Relaxed point defects in Ni2Pt3 (P-1)

Each is one defect in a periodic cell, named by the atoms that it adds and removes. Nearby atoms may have rearranged, and its site needn't be the most stable one. Unless it was free, the lattice is the bulk crystal's, which may come from another functional.

One Ni vacancy (Ni19Pt30, net moment 28 μB), relaxed in r2SCAN:
49
Lattice="1.6826 -6.5784 -6.3782 -6.8988 -1.9471 -6.3949 -0.8087 7.2435 -6.4227" pbc="T T T"
Ni -4.128 -2.017 -16.334
Ni -5.682 1.419 -15.684
Pt -3.464 0.227 -15.206
Ni -5.656 -0.969 -14.443
Pt -3.325 -2.115 -13.857
Pt -5.674 -3.33 -13.157
Pt -4.967 1.262 -13.18
Pt -3.311 -4.547 -12.404
Pt -2.591 0.089 -12.439
Pt -6.519 4.726 -12.443
Pt -4.238 3.494 -11.766
Pt -5.651 -5.72 -11.732
Pt -4.939 -1.119 -11.748
Pt -0.288 -1.128 -11.748
Ni -2.605 -2.282 -11.176
Ni -1.886 2.337 -11.186
Ni -6.54 2.355 -11.185
Pt -4.834 -3.476 -10.456
Pt -0.204 -3.476 -10.455
Pt -4.127 1.146 -10.469
Pt 0.526 1.138 -10.485
Ni -2.588 -4.692 -9.922
Ni -6.524 -0.064 -9.921
Ni -1.872 -0.066 -9.94
Ni -4.143 -1.212 -9.265
Ni 0.512 -1.219 -9.264
Ni -3.426 3.4 -9.28
Pt -6.539 -2.414 -8.727
Pt -1.897 -2.421 -8.723
Pt -5.822 2.186 -8.734
Pt -1.169 2.188 -8.734
Ni -4.138 -3.613 -8.001
Ni 0.518 -3.632 -8.01
Ni -3.425 0.986 -8.007
Ni -2.701 5.596 -8.048
Pt -1.08 -0.169 -7.459
Pt -0.362 4.44 -7.451
Pt -1.804 -4.78 -7.445
Pt -5.717 -0.16 -7.427
Pt -2.724 3.235 -6.774
Pt 0.506 -5.979 -6.742
Pt -3.433 -1.362 -6.741
Pt -1.066 -2.559 -6.03
Pt -0.346 2.038 -6.034
Pt -2.709 0.841 -5.353
Ni -0.357 -0.318 -4.778
Pt -2.605 -1.493 -4.071
Ni -0.343 -2.718 -3.525
Ni -1.911 0.739 -2.88

One Pt vacancy (Ni20Pt29, net moment 28.6 μB), relaxed in r2SCAN:
49
Lattice="1.6826 -6.5784 -6.3782 -6.8988 -1.9471 -6.3949 -0.8087 7.2435 -6.4227" pbc="T T T"
Ni -4.124 -2.051 -16.309
Ni -5.679 1.446 -15.694
Pt -3.427 0.224 -15.149
Ni -5.668 -0.989 -14.415
Pt -3.337 -2.148 -13.812
Pt -4.962 1.268 -13.174
Pt -5.633 -3.348 -13.137
Pt -6.521 4.703 -12.454
Pt -2.586 0.081 -12.442
Pt -5.589 -5.699 -11.763
Pt -0.292 -1.135 -11.769
Pt -4.232 3.494 -11.754
Pt -4.936 -1.128 -11.744
Ni -3.335 -6.844 -11.187
Ni -2.607 -2.318 -11.219
Ni -6.545 2.336 -11.156
Ni -1.865 2.337 -11.202
Pt -4.797 -3.494 -10.513
Pt -0.234 -3.481 -10.471
Pt -4.113 1.136 -10.466
Pt 0.527 1.13 -10.463
Ni -2.625 -4.682 -9.927
Ni -6.52 -0.056 -9.926
Ni -1.866 -0.073 -9.941
Ni -4.168 -1.214 -9.261
Ni 0.506 -1.235 -9.261
Ni -3.451 3.404 -9.255
Pt -6.529 -2.404 -8.75
Pt -1.923 -2.428 -8.732
Pt -5.787 2.184 -8.691
Pt -1.193 2.19 -8.742
Ni -4.153 -3.622 -8.032
Ni 0.537 -3.624 -8.014
Ni -3.432 1.011 -7.989
Ni -2.705 5.583 -8.035
Pt -1.093 -0.169 -7.46
Pt -0.367 4.433 -7.469
Pt -1.791 -4.765 -7.409
Pt -5.715 -0.111 -7.406
Pt 0.517 -5.985 -6.761
Pt -3.44 -1.354 -6.76
Pt -2.783 3.202 -6.756
Pt -1.041 -2.545 -6.025
Pt -0.364 2.039 -6.044
Pt -2.805 0.889 -5.373
Ni -0.359 -0.305 -4.796
Pt -2.592 -1.48 -4.072
Ni -0.328 -2.705 -3.534
Ni -1.906 0.756 -2.898
